Relaxed structures from a DFT study of As on N's site at the I1 stacking fault on (0001) in InN (P63mc)

They can include metastable forms and reference structures, such as a clean host or a free molecule. Learned potentials proposed many of the starting structures, and made any amorphous part.

A guest at one site (AsIn108N107), relaxed in r2SCAN:
216
Lattice="10.6427 -6.1446 0 0 12.2892 0 -1.7738 1.0241 25.7689" pbc="T T T"
N 7.093 0 2.15
N 5.321 -3.072 2.154
N 8.869 -3.075 2.161
N -0.001 0 2.159
N 3.549 0.001 2.159
N 1.774 3.071 2.162
N 5.32 3.069 2.159
N 8.868 3.071 2.154
N 0.002 6.144 2.161
N 3.546 6.144 2.158
N 7.095 6.144 2.152
N 1.773 9.216 2.152
In 5.324 -1.026 2.843
In 8.865 -1.023 2.836
In 7.097 2.045 2.843
In 5.323 5.121 2.838
In 8.866 5.118 2.841
In 0 8.196 2.843
In 3.547 8.195 2.841
In 7.092 8.19 2.843
In 1.774 11.262 2.838
In 0 2.047 2.851
In 3.547 2.047 2.851
In 1.774 5.119 2.851
N 5.327 -1.028 5.008
N 8.862 -1.021 5
N -0.002 2.047 5.022
N 3.549 2.047 5.021
N 7.101 2.044 5.008
N 1.774 5.122 5.022
N 5.328 5.123 5.001
N 8.863 5.116 5.007
N 0 8.2 5.008
N 3.548 8.199 5.007
N 7.088 8.189 5.008
N 1.774 11.257 5.001
In 5.321 -3.073 5.706
In 8.857 -3.066 5.684
In 3.548 -0.014 5.685
In 7.094 0 5.707
In 1.774 3.072 5.708
In 5.333 3.078 5.685
In 8.869 3.072 5.706
In 7.096 6.145 5.706
In -0.012 6.151 5.684
In 3.559 6.151 5.685
In 1.774 9.215 5.706
In -0.001 12.275 5.685
N 8.845 -3.06 7.846
N 3.548 -0.028 7.847
N 5.345 3.085 7.847
N -0.023 6.159 7.846
N 3.571 6.159 7.846
N -0.001 12.261 7.847
N 5.321 -3.073 7.874
N 7.093 0.001 7.874
N 1.774 3.072 7.893
N 8.869 3.072 7.874
N 7.097 6.145 7.874
N 1.774 9.214 7.874
In -0.042 2.024 8.487
In 3.589 2.024 8.488
In 1.774 5.168 8.487
In 5.324 -1.028 8.568
In 8.867 -1.024 8.568
In 7.099 2.047 8.568
In 5.323 5.121 8.568
In 8.866 5.117 8.568
In -0.001 8.196 8.568
In 3.549 8.196 8.568
In 7.091 8.191 8.568
In 1.774 11.262 8.568
N -0.056 2.015 10.644
N 3.604 2.015 10.644
N 1.774 5.186 10.644
N 1.774 -1.022 10.74
N 5.324 -1.024 10.735
N 8.871 -1.026 10.74
N 7.097 2.046 10.735
N 5.319 5.119 10.74
N 8.866 5.12 10.735
N 0.001 8.195 10.735
N 3.546 8.195 10.735
N 7.094 8.19 10.735
In 1.773 3.072 11.059
In 5.321 -3.073 11.423
In 8.869 -3.075 11.435
In -0.001 0.001 11.436
In 3.549 0.001 11.436
In 7.094 0 11.438
In 5.321 3.07 11.436
In 8.869 3.072 11.423
In 0.002 6.145 11.435
In 3.546 6.145 11.436
In 7.096 6.145 11.438
In 1.774 9.215 11.438
N 5.321 -3.072 13.593
N 8.771 -3.069 13.614
N 3.593 -0.086 13.614
N 7.074 0.012 13.618
As 1.774 3.072 13.568
N 5.419 3.075 13.614
N 8.869 3.072 13.593
N -0.052 6.226 13.614
N 3.599 6.227 13.614
N 7.116 6.156 13.618
N 1.774 9.192 13.618
N -0.046 12.203 13.614
In 8.889 -5.109 14.326
In 7.032 -2.025 14.324
In 5.301 1.035 14.326
In 8.817 1.066 14.324
In 7.158 4.119 14.324
In 1.774 7.145 14.326
In 5.373 7.211 14.324
In -0.011 10.174 14.324
In 3.558 10.175 14.324
In 1.773 0.728 14.416
In -0.256 4.243 14.415
In 3.804 4.244 14.416
N 8.871 -5.12 16.499
N 7.084 -2.045 16.497
N 5.318 1.025 16.499
N 8.86 1.031 16.497
N 7.106 4.1 16.497
N 1.773 7.165 16.499
N 5.33 7.175 16.497
N -0.002 10.229 16.497
N 3.549 10.229 16.497
N 1.773 0.967 16.564
N -0.049 4.124 16.563
N 3.596 4.124 16.564
In 1.773 3.072 17.115
In 5.321 -3.073 17.204
In 8.84 -3.082 17.221
In 3.57 -0.021 17.221
In 7.094 0 17.192
In 5.35 3.062 17.221
In 8.869 3.072 17.204
In 7.096 6.145 17.192
In -0.007 6.173 17.221
In 3.553 6.173 17.221
In 1.773 9.215 17.192
In -0.023 12.268 17.221
N 1.773 3.072 19.308
N 5.321 -3.073 19.369
N 8.859 -3.078 19.382
N 3.557 -0.007 19.382
N 7.096 -0.001 19.36
N 5.331 3.066 19.382
N 8.869 3.071 19.369
N 7.094 6.143 19.361
N -0.001 6.155 19.381
N 3.548 6.155 19.382
N 1.773 9.217 19.361
N -0.01 12.282 19.382
In 1.773 1.032 20.029
In 0.007 4.091 20.029
In 3.539 4.091 20.029
In 7.091 -2.045 20.062
In 5.327 1.02 20.066
In 8.863 1.024 20.062
In 7.099 4.1 20.061
In 1.773 7.175 20.065
In 5.326 7.169 20.062
In 8.863 7.165 20.065
In 0.001 10.235 20.062
In 3.546 10.235 20.061
N 7.094 -2.047 22.226
N 1.773 1.027 22.202
N 5.323 1.022 22.229
N 8.866 1.023 22.226
N 0.002 4.094 22.202
N 3.544 4.094 22.202
N 7.096 4.098 22.225
N 1.773 7.169 22.228
N 5.323 7.168 22.227
N 8.867 7.168 22.228
N 0 10.238 22.227
N 3.546 10.238 22.225
In 5.321 -3.073 22.912
In 8.873 -3.07 22.903
In 0.004 0.002 22.903
In 3.542 0.001 22.9
In 7.095 -0.001 22.917
In 1.773 3.072 22.9
In 5.317 3.075 22.9
In 8.868 3.071 22.912
In -0.001 6.138 22.903
In 3.547 6.139 22.903
In 7.096 6.144 22.915
In 1.774 9.215 22.915
N 5.322 -3.072 25.076
N 8.871 -3.071 25.071
N 0.001 0.001 25.071
N 3.544 0 25.068
N 7.096 -0.001 25.081
N 1.773 3.072 25.068
N 5.319 3.074 25.068
N 8.868 3.07 25.076
N -0.001 6.141 25.071
N 3.546 6.141 25.071
N 7.096 6.144 25.078
N 1.774 9.215 25.078
In 7.097 -2.051 25.763
In 3.547 -2.047 25.758
In -1.773 1.025 25.76
In 1.774 1.025 25.76
In 5.318 1.025 25.754
In 0.001 4.095 25.763
In 3.546 4.094 25.76
In 7.093 4.094 25.758
In -1.771 7.167 25.763
In 1.772 7.165 25.76
In 5.32 7.167 25.757
In -0.001 10.242 25.757

A guest at one site (AsIn108N107), relaxed in r2SCAN:
216
Lattice="10.6427 -6.1446 0 0 12.2892 0 -1.7738 1.0241 25.7689" pbc="T T T"
N 8.861 -3.068 2.146
N 7.1 -0.004 2.138
N 8.875 3.076 2.146
N -0.008 6.148 2.146
N 7.102 6.148 2.146
N 3.547 6.151 2.138
N 1.774 9.208 2.146
N 5.32 9.209 2.146
N -0.007 12.285 2.138
N 3.547 -0.003 2.157
N 1.771 3.073 2.157
N 5.324 3.073 2.156
In 7.095 -4.097 2.845
In 5.332 -1.032 2.823
In 8.868 -1.024 2.846
In -0.013 2.042 2.822
In 3.547 2.048 2.838
In 7.107 2.042 2.823
In 1.772 5.134 2.822
In 5.322 5.133 2.822
In 8.869 5.12 2.846
In -0.001 8.193 2.845
In 3.547 8.192 2.846
In 1.762 11.258 2.822
N 7.095 -4.097 5.012
N 5.343 -1.039 4.985
N 8.866 -1.023 5.014
N -0.024 2.036 4.984
N 3.547 2.048 5.019
N 7.119 2.036 4.985
N 1.771 5.147 4.984
N 5.323 5.147 4.984
N 8.87 5.121 5.015
N 0 8.193 5.012
N 3.547 8.19 5.015
N 1.751 11.25 4.984
In 3.547 -0.043 5.622
In 1.736 3.093 5.622
In 5.358 3.093 5.622
In 8.864 -3.071 5.705
In 0.002 0.001 5.709
In 7.092 0.001 5.709
In 8.873 3.074 5.705
In -0.004 6.147 5.705
In 3.547 6.141 5.709
In 7.098 6.147 5.705
In 1.773 9.212 5.705
In 5.321 9.212 5.705
N 3.547 -0.058 7.775
N 1.723 3.101 7.775
N 5.371 3.101 7.775
N 8.864 -3.066 7.873
N 0.016 0.009 7.884
N 7.078 0.009 7.884
N 8.872 3.078 7.873
N -0.008 6.144 7.873
N 3.547 6.125 7.884
N 7.102 6.145 7.873
N 1.777 9.21 7.873
N 5.317 9.21 7.873
In 3.547 2.048 8.222
In 7.095 -4.097 8.559
In 1.788 -1.029 8.571
In 5.306 -1.029 8.571
In 8.857 -1.018 8.567
In 0.003 2.063 8.571
In 7.091 2.063 8.571
In 1.762 5.109 8.571
In 5.332 5.109 8.571
In 8.88 5.127 8.567
In 0 8.192 8.559
In 3.547 8.179 8.567
N 7.095 -4.096 10.725
N 5.355 -1.115 10.745
N 8.839 -1.007 10.738
As 3.548 2.048 10.733
N -0.096 2.064 10.744
N 7.191 2.064 10.745
N 8.898 5.137 10.738
N 1.712 5.194 10.744
N 5.383 5.195 10.745
N 0 8.192 10.725
N 3.547 8.158 10.738
N 1.74 11.174 10.744
In 8.804 -3.04 11.448
In 0.028 0.016 11.434
In 7.066 0.016 11.434
In 8.933 3.105 11.448
In 3.547 6.111 11.434
In -0.061 6.183 11.448
In 7.156 6.184 11.448
In 1.77 9.144 11.448
In 5.324 9.145 11.448
In 3.547 -0.297 11.569
In 1.516 3.22 11.568
In 5.578 3.221 11.569
N 8.85 -3.057 13.627
N 0.011 0.006 13.614
N 7.084 0.006 13.614
N 8.887 3.088 13.628
N 3.547 6.131 13.614
N -0.023 6.152 13.627
N 7.118 6.153 13.627
N 1.777 9.192 13.627
N 5.317 9.192 13.628
N 3.547 -0.064 13.72
N 1.718 3.104 13.719
N 5.376 3.104 13.72
In 8.885 -5.104 14.324
In 7.072 -2.042 14.324
In 1.777 1.026 14.328
In 5.317 1.026 14.328
In 8.852 1.04 14.324
In 3.547 4.092 14.328
In 1.767 7.145 14.324
In 5.327 7.145 14.324
In 0.022 10.247 14.324
In -0.056 4.128 14.386
In 7.15 4.128 14.386
In 3.547 10.177 14.386
N 8.874 -5.115 16.494
N 7.087 -2.047 16.494
N 1.774 1.024 16.498
N 5.32 1.024 16.498
N 8.863 1.029 16.494
N -0.018 4.106 16.539
N 3.547 4.095 16.498
N 7.112 4.106 16.539
N 1.771 7.16 16.494
N 5.323 7.16 16.494
N 0.007 10.243 16.494
N 3.547 10.22 16.539
In 8.855 -3.073 17.201
In 0.003 0.002 17.189
In 3.547 -0.003 17.181
In 7.091 0.001 17.189
In 1.77 3.074 17.182
In 5.323 3.074 17.181
In 8.883 3.072 17.2
In 3.547 6.14 17.189
In -0.007 6.156 17.201
In 7.102 6.157 17.201
In 1.766 9.204 17.201
In 5.328 9.204 17.2
N 8.865 -3.074 19.364
N -0.001 0 19.355
N 3.547 -0.001 19.351
N 7.095 0 19.355
N 1.773 3.072 19.352
N 5.321 3.072 19.351
N 8.873 3.071 19.363
N -0.002 6.148 19.364
N 3.547 6.144 19.355
N 7.097 6.149 19.364
N 1.77 9.212 19.364
N 5.324 9.213 19.363
In 3.547 -2.048 20.038
In 7.093 -2.047 20.05
In 1.775 1.025 20.041
In 5.319 1.025 20.04
In 8.866 1.024 20.05
In 0 4.096 20.041
In 3.547 4.094 20.041
In 7.094 4.096 20.038
In 5.319 7.166 20.05
In 0.001 10.243 20.05
In 8.872 -5.12 20.052
In 1.774 7.165 20.052
N 8.87 -5.12 22.216
N 3.547 -2.048 22.205
N 7.094 -2.048 22.214
N 1.773 1.025 22.208
N 5.319 1.025 22.207
N 8.868 1.024 22.214
N 0 4.096 22.209
N 3.546 4.095 22.208
N 7.094 4.095 22.205
N 1.774 7.166 22.216
N 5.319 7.167 22.214
N 0 10.243 22.214
In 8.869 -3.071 22.9
In 0.002 0.001 22.901
In 3.546 -0.001 22.896
In 7.093 0.001 22.896
In 1.773 3.072 22.899
In 5.321 3.073 22.896
In 8.868 3.073 22.896
In -0.002 6.143 22.9
In 3.548 6.141 22.901
In 7.095 6.143 22.894
In 1.775 9.218 22.894
In 5.319 9.217 22.896
N 5.32 -3.072 25.061
N 8.868 -3.07 25.067
N 0.001 -0.001 25.068
N 3.546 -0.002 25.064
N 7.095 0 25.059
N 1.773 3.072 25.067
N 5.322 3.074 25.064
N 8.868 3.072 25.061
N -0.002 6.144 25.067
N 3.549 6.143 25.068
N 7.094 6.143 25.058
N 1.774 9.218 25.058
In 7.091 -2.046 25.75
In 5.323 1.023 25.744
In 8.865 1.026 25.75
In 1.773 7.171 25.744
In 5.324 7.17 25.75
In 8.866 7.167 25.744
In 0 10.237 25.75
In 1.774 1.024 25.755
In -0.001 4.096 25.756
In 3.548 4.095 25.755
In 7.097 4.098 25.75
In 3.547 10.238 25.75

A guest at one site (AsIn108N107), relaxed in r2SCAN:
216
Lattice="10.6427 -6.1446 0 0 12.2892 0 -1.7738 1.0241 25.7689" pbc="T T T"
In 8.87 -3.073 0.009
In 8.869 3.072 0.009
In 0.001 6.144 0.005
In 3.547 6.145 0.009
In 7.096 6.144 0.005
N 5.322 -3.07 2.16
N 8.87 -3.073 2.172
N 0.001 -0.002 2.164
N 3.548 -0.001 2.161
N 7.094 -0.002 2.16
N 1.776 3.072 2.164
N 5.319 3.071 2.161
N 8.869 3.073 2.172
N 0.001 6.144 2.169
N 3.547 6.144 2.172
N 7.096 6.144 2.169
N 1.774 9.219 2.161
In 7.093 2.046 2.848
In 3.548 8.195 2.848
In 7.093 -4.096 2.851
In 1.775 -1.024 2.852
In 5.322 -1.024 2.852
In 8.868 -1.023 2.851
In 0.002 2.047 2.852
In 3.548 2.047 2.852
In 1.774 5.119 2.856
In 5.322 5.118 2.851
In 8.87 5.121 2.856
In 0.002 8.194 2.851
N 7.095 -4.097 5.015
N 1.775 -1.026 5.019
N 5.324 -1.026 5.019
N 8.869 -1.024 5.015
N 0 2.048 5.019
N 3.549 2.048 5.019
N 7.094 2.047 5.013
N 1.774 5.123 5.022
N 5.321 5.119 5.015
N 8.867 5.119 5.022
N 0.001 8.193 5.015
N 3.548 8.194 5.013
In 8.866 -3.071 5.703
In 3.55 -0.001 5.703
In 7.099 0.002 5.705
In 1.774 3.073 5.703
In 5.325 3.073 5.704
In 8.868 3.067 5.703
In -0.003 6.147 5.705
In 3.551 6.148 5.703
In 7.091 6.146 5.705
In 1.775 9.213 5.704
In 5.322 9.213 5.705
In -0.001 12.288 5.703
N 8.862 -3.069 7.868
N 3.554 -0.004 7.87
N 7.105 0.003 7.869
N 1.774 3.078 7.87
N 5.329 3.076 7.869
N 8.867 3.062 7.868
N 7.086 6.147 7.869
N -0.007 6.151 7.869
N 3.555 6.152 7.868
N 1.774 9.209 7.869
N 5.324 9.207 7.869
N -0.005 12.285 7.87
In 5.337 -1.033 8.54
In -0.005 2.051 8.542
In 3.554 2.051 8.543
In 1.774 5.138 8.539
In 8.854 5.111 8.539
In 1.774 11.258 8.543
In 8.872 -1.025 8.57
In 7.094 2.045 8.571
In 5.319 5.12 8.57
In -0.001 8.195 8.571
In 3.549 8.195 8.571
In 7.097 8.19 8.57
N 5.356 -1.044 10.698
N 8.88 -1.029 10.739
N -0.002 2.049 10.707
N 3.551 2.049 10.707
N 7.087 2.041 10.74
N 5.312 5.116 10.739
N 8.836 5.1 10.697
N 1.775 5.159 10.697
N -0.001 8.203 10.739
N 3.55 8.203 10.74
N 7.104 8.186 10.739
N 1.775 11.262 10.707
In 3.581 -0.019 11.341
In 1.774 3.11 11.341
In -0.032 12.27 11.341
In 5.332 -3.075 11.432
In 8.878 -3.078 11.438
In 7.102 -0.008 11.432
In 5.313 3.067 11.438
In 8.86 3.07 11.432
In 7.089 6.136 11.431
In 0.004 6.154 11.431
In 3.545 6.154 11.432
In 1.774 9.226 11.438
N 3.597 -0.029 13.501
N 1.774 3.128 13.5
N -0.048 12.26 13.5
N 5.333 -3.071 13.606
N 8.886 -3.082 13.618
N 7.1 -0.011 13.606
N 5.306 3.062 13.618
N 8.859 3.074 13.606
N 7.092 6.133 13.605
N 0.008 6.152 13.605
N 3.541 6.153 13.606
N 1.774 9.235 13.618
In 1.774 1.023 13.962
In 7.109 -2.057 14.313
In 3.559 -2.038 14.305
In 5.318 1.008 14.305
In 8.87 1.023 14.294
In 0.015 4.1 14.305
In 3.533 4.1 14.305
In 7.082 4.088 14.313
In 1.774 7.184 14.313
In 5.322 7.168 14.294
In 8.873 7.153 14.305
In -0.011 10.251 14.305
N 7.124 -2.065 16.486
As 1.774 1.023 16.463
N 5.418 1.01 16.479
N 8.869 1.023 16.458
N 7.067 4.079 16.486
N -0.036 4.185 16.479
N 3.585 4.185 16.479
N 1.774 7.2 16.486
N 5.322 7.168 16.458
N 8.773 7.155 16.479
N -0.059 10.163 16.479
N 3.607 10.164 16.479
In 8.899 -3.09 17.179
In 7.16 -0.027 17.184
In 8.814 3.029 17.184
In 5.292 3.055 17.179
In 7.031 6.117 17.184
In -0.008 6.213 17.184
In 3.557 6.213 17.184
In 5.377 9.174 17.184
In 1.774 9.25 17.179
In 3.807 -0.15 17.294
In 1.775 3.371 17.294
In -0.259 12.139 17.294
N 8.875 -3.076 19.354
N 3.597 -0.029 19.438
N 7.107 -0.005 19.358
N 1.774 3.129 19.437
N 5.317 3.069 19.355
N 8.86 3.064 19.358
N 7.085 6.14 19.357
N -0.001 6.156 19.357
N 3.55 6.156 19.358
N 1.774 9.222 19.355
N 5.331 9.209 19.358
N -0.049 12.26 19.437
In 1.774 1.023 19.985
In 7.099 -2.051 20.051
In 5.353 1.034 20.086
In 8.869 1.023 20.065
In -0.025 4.117 20.086
In 3.573 4.117 20.086
In 7.092 4.094 20.05
In 1.774 7.172 20.05
In 5.322 7.168 20.065
In 8.838 7.179 20.086
In -0.006 10.208 20.086
In 3.554 10.208 20.086
N 8.858 -5.115 22.245
N 7.095 -2.049 22.22
N 1.774 1.024 22.175
N 5.333 1.029 22.245
N 8.869 1.024 22.23
N -0.01 4.102 22.245
N 3.558 4.102 22.245
N 7.096 4.096 22.219
N 1.774 7.167 22.22
N 5.322 7.168 22.23
N 0 10.229 22.245
N 3.548 10.228 22.245
In 5.328 -3.074 22.923
In 8.863 -3.069 22.93
In 0.007 0.004 22.892
In 3.541 0.003 22.891
In 7.1 -0.005 22.923
In 1.774 3.064 22.892
In 5.328 3.076 22.929
In 8.863 3.07 22.923
In 7.091 6.139 22.923
In 0.002 6.15 22.923
In 3.546 6.151 22.923
In 1.774 9.209 22.929
N 5.325 -3.073 25.087
N 8.868 -3.072 25.092
N 0.002 0.002 25.065
N 3.545 0.001 25.064
N 7.097 -0.003 25.087
N 1.773 3.069 25.065
N 5.323 3.073 25.091
N 8.866 3.072 25.087
N 0.001 6.147 25.087
N 3.547 6.147 25.087
N 7.094 6.142 25.087
N 1.774 9.215 25.091
In 3.549 -2.044 25.763
In 1.774 1.024 25.762
In 5.318 1.02 25.763
In 0.005 4.095 25.766
In 3.543 4.094 25.763
In -0.001 10.246 25.763
In -1.77 13.31 25.766

A guest at one site (AsIn108N107), relaxed in r2SCAN:
216
Lattice="10.6427 -6.1446 0 0 12.2892 0 -1.7738 1.0241 25.7689" pbc="T T T"
N 8.843 -3.06 2.121
N 3.55 -0.028 2.122
N 5.347 3.084 2.122
N -0.024 6.16 2.121
N 3.571 6.161 2.122
N -0.002 12.261 2.122
N 5.321 -3.072 2.151
N 7.096 -0.001 2.152
N 1.774 3.072 2.159
N 8.869 3.072 2.151
N 7.094 6.144 2.152
N 1.774 9.218 2.152
In 1.774 -1.022 2.847
In 5.326 -1.027 2.845
In 8.871 -1.025 2.846
In -0.04 2.025 2.756
In 3.587 2.025 2.757
In 7.1 2.046 2.845
In 5.32 5.119 2.847
In 8.864 5.118 2.845
In 1.774 5.166 2.756
In 0 8.198 2.844
In 3.548 8.198 2.845
In 7.091 8.19 2.845
N -0.053 2.018 4.909
N 3.6 2.018 4.909
N 1.774 5.182 4.909
N 1.774 -1.008 5.021
N 5.33 -1.023 5.013
N 8.883 -1.032 5.021
N 7.099 2.041 5.013
N 5.307 5.112 5.021
N 8.86 5.121 5.013
N 0.005 8.2 5.012
N 3.543 8.2 5.012
N 7.091 8.185 5.012
In 1.773 3.072 5.339
In 5.321 -3.072 5.696
In 8.872 -3.086 5.708
In -0.01 0.01 5.708
In 3.557 0.01 5.708
In 7.106 -0.006 5.712
In 5.317 3.059 5.708
In 8.869 3.072 5.696
In 0.013 6.148 5.707
In 3.534 6.148 5.707
In 7.084 6.138 5.712
In 1.774 9.229 5.712
As 1.773 3.072 7.846
N 5.321 -3.072 7.861
N 8.773 -3.084 7.881
N 3.605 -0.077 7.881
N 7.123 -0.016 7.885
N 5.417 3.06 7.881
N 8.869 3.072 7.861
N 7.067 6.129 7.886
N -0.038 6.233 7.88
N 3.585 6.234 7.88
N 1.774 9.249 7.885
N -0.058 12.212 7.881
In 5.376 -1.066 8.585
In 1.774 -0.991 8.581
In 8.897 -1.041 8.581
In 7.159 2.022 8.585
In 5.293 5.104 8.581
In 8.814 5.078 8.585
In 7.031 8.166 8.585
In -0.009 8.261 8.585
In 3.556 8.261 8.585
In -0.255 1.901 8.691
In 3.803 1.901 8.691
In 1.774 5.415 8.69
N 1.774 -1.016 10.757
N 5.331 -1.031 10.758
N 8.876 -1.028 10.757
N -0.048 2.02 10.834
N 3.596 2.021 10.833
N 7.107 2.044 10.758
N 5.315 5.117 10.757
N 8.859 5.113 10.758
N 1.774 5.176 10.833
N -0.001 8.205 10.758
N 3.549 8.205 10.758
N 7.084 8.188 10.758
In 1.774 3.072 11.39
In 5.322 -3.072 11.469
In 8.839 -3.064 11.489
In 3.555 -0.03 11.489
In 7.099 -0.002 11.453
In 5.351 3.081 11.489
In 8.869 3.072 11.469
In 7.091 6.142 11.453
In -0.022 6.166 11.488
In 3.57 6.167 11.488
In 1.774 9.222 11.454
In -0.008 12.259 11.489
N 5.322 -3.072 13.64
N 7.093 0.002 13.628
N 1.774 3.072 13.588
N 8.869 3.072 13.64
N 7.098 6.146 13.629
N 1.774 9.214 13.629
N 8.859 -3.066 13.654
N 3.548 -0.012 13.654
N 5.332 3.078 13.654
N -0.01 6.151 13.654
N 3.558 6.151 13.654
N 0 12.277 13.654
In 8.87 -5.12 14.331
In 7.088 -2.04 14.341
In 1.774 1.034 14.317
In 5.321 1.024 14.331
In 8.859 1.026 14.341
In 0.008 4.092 14.318
In 3.539 4.092 14.317
In 7.102 4.104 14.341
In 1.774 7.168 14.331
In 5.332 7.171 14.341
In 0.003 10.231 14.341
In 3.544 10.231 14.341
N 8.87 -5.12 16.497
N 7.093 -2.045 16.504
N 1.773 1.028 16.486
N 5.322 1.024 16.497
N 8.865 1.024 16.504
N 0.003 4.095 16.487
N 3.544 4.095 16.486
N 7.098 4.099 16.503
N 1.773 7.168 16.496
N 5.325 7.169 16.505
N 0.001 10.238 16.505
N 3.546 10.237 16.503
In 5.322 -3.072 17.19
In 8.872 -3.07 17.181
In 0.003 0.002 17.18
In 3.544 0.001 17.178
In 7.092 0.001 17.193
In 1.773 3.072 17.184
In 5.319 3.074 17.178
In 8.869 3.072 17.19
In 0 6.141 17.181
In 3.547 6.141 17.18
In 7.099 6.147 17.19
In 1.774 9.212 17.19
N 8.871 -3.071 19.348
N 0.001 0.001 19.347
N 3.546 0 19.344
N 1.773 3.073 19.35
N 5.32 3.074 19.344
N 0 6.143 19.348
N 3.547 6.143 19.347
N 5.322 -3.072 19.354
N 7.095 0 19.357
N 8.869 3.071 19.354
N 7.097 6.145 19.354
N 1.774 9.215 19.354
In 8.871 -5.119 20.038
In 3.547 -2.047 20.035
In 7.097 -2.05 20.039
In 1.775 1.025 20.037
In 5.318 1.026 20.032
In 8.871 1.023 20.039
In 0 4.096 20.04
In 3.547 4.095 20.037
In 7.094 4.095 20.035
In 1.773 7.166 20.038
In 5.321 7.168 20.033
In 0 10.242 20.033
N 8.868 -5.12 22.204
N 7.095 -2.051 22.206
N 3.547 -2.048 22.199
N 1.776 1.024 22.204
N 5.319 1.025 22.196
N 8.871 1.025 22.206
N 0 4.096 22.208
N 3.548 4.094 22.204
N 7.094 4.096 22.199
N 1.773 7.169 22.204
N 5.322 7.169 22.197
N 0 10.24 22.197
In 8.869 -3.073 22.895
In 3.551 -0.002 22.889
In 7.092 0.002 22.882
In 1.775 3.072 22.894
In 5.324 3.07 22.889
In 8.869 3.076 22.888
In 0 6.145 22.895
In 3.55 6.145 22.883
In 7.092 6.143 22.887
In 1.774 9.22 22.887
In 5.318 9.214 22.888
In 0 12.286 22.883
N 7.089 0.004 25.045
N 3.554 6.148 25.046
N 0 12.282 25.046
N 8.866 -3.074 25.065
N 3.555 -0.004 25.054
N 1.777 3.07 25.064
N 5.328 3.068 25.054
N 8.869 3.081 25.053
N 0 6.148 25.065
N 7.088 6.14 25.052
N 1.774 9.225 25.053
N 5.314 9.212 25.053
In 7.082 -2.042 25.728
In 1.775 1.01 25.729
In 8.857 1.032 25.728
In 0 4.096 25.746
In 3.56 4.102 25.729
In 1.786 7.176 25.729
In 8.868 7.154 25.729
In 3.547 -2.049 25.753
In 5.321 1.024 25.753
In 7.095 4.096 25.753
In 5.322 7.169 25.753
In 0 10.24 25.753
